Relaxed crystal structures

Pr2NI (P63/mmc), relaxed in r2SCAN:
{"group": "P6_3/mmc", "cell": {"a": 3.847, "c": 15.313}, "sites": [["Pr", "4f", "1/3", "2/3", 0.5851], ["N", "2a", 0, 0, 0], ["I", "2c", "1/3", "2/3", 0.25]]}

NaAu4In2 (I4/mcm), relaxed in r2SCAN:
{"group": "I4/mcm", "cell": {"a": 8.46, "c": 8.565}, "sites": [["Na", "4a", 0, 0, 0.25], ["Au", "16l", 0.1507, 0.6507, 0.1649], ["In", "8h", 0.3525, 0.8525, 0]]}

Rh8Ir (I4/mmm), relaxed in r2SCAN:
{"group": "I4/mmm", "cell": {"a": 8.071, "c": 3.806}, "sites": [["Rh", "8h", 0.3347, 0.3347, 0], ["Rh", "8i", 0.3326, 0, 0], ["Ir", "2a", 0, 0, 0]]}

V3Cr2B6 (Cmmm), relaxed in PBEsol:
{"group": "Cmmm", "cell": {"a": 2.938, "b": 20.906, "c": 2.956}, "sites": [["V", "2a", 0, 0, 0], ["V", "4j", 0, 0.194, 0.5], ["Cr", "4i", 0, 0.383, 0], ["B", "4i", 0, 0.2742, 0], ["B", "4j", 0, 0.0859, 0.5], ["B", "4j", 0, 0.4587, 0.5]]}

Ag3In2 (P-3m1), relaxed in r2SCAN:
{"group": "P-3m1", "cell": {"a": 4.664, "c": 5.721}, "sites": [["Ag", "1a", 0, 0, 0], ["Ag", "2d", "1/3", "2/3", 0.6488], ["In", "2d", "1/3", "2/3", 0.1669]]}
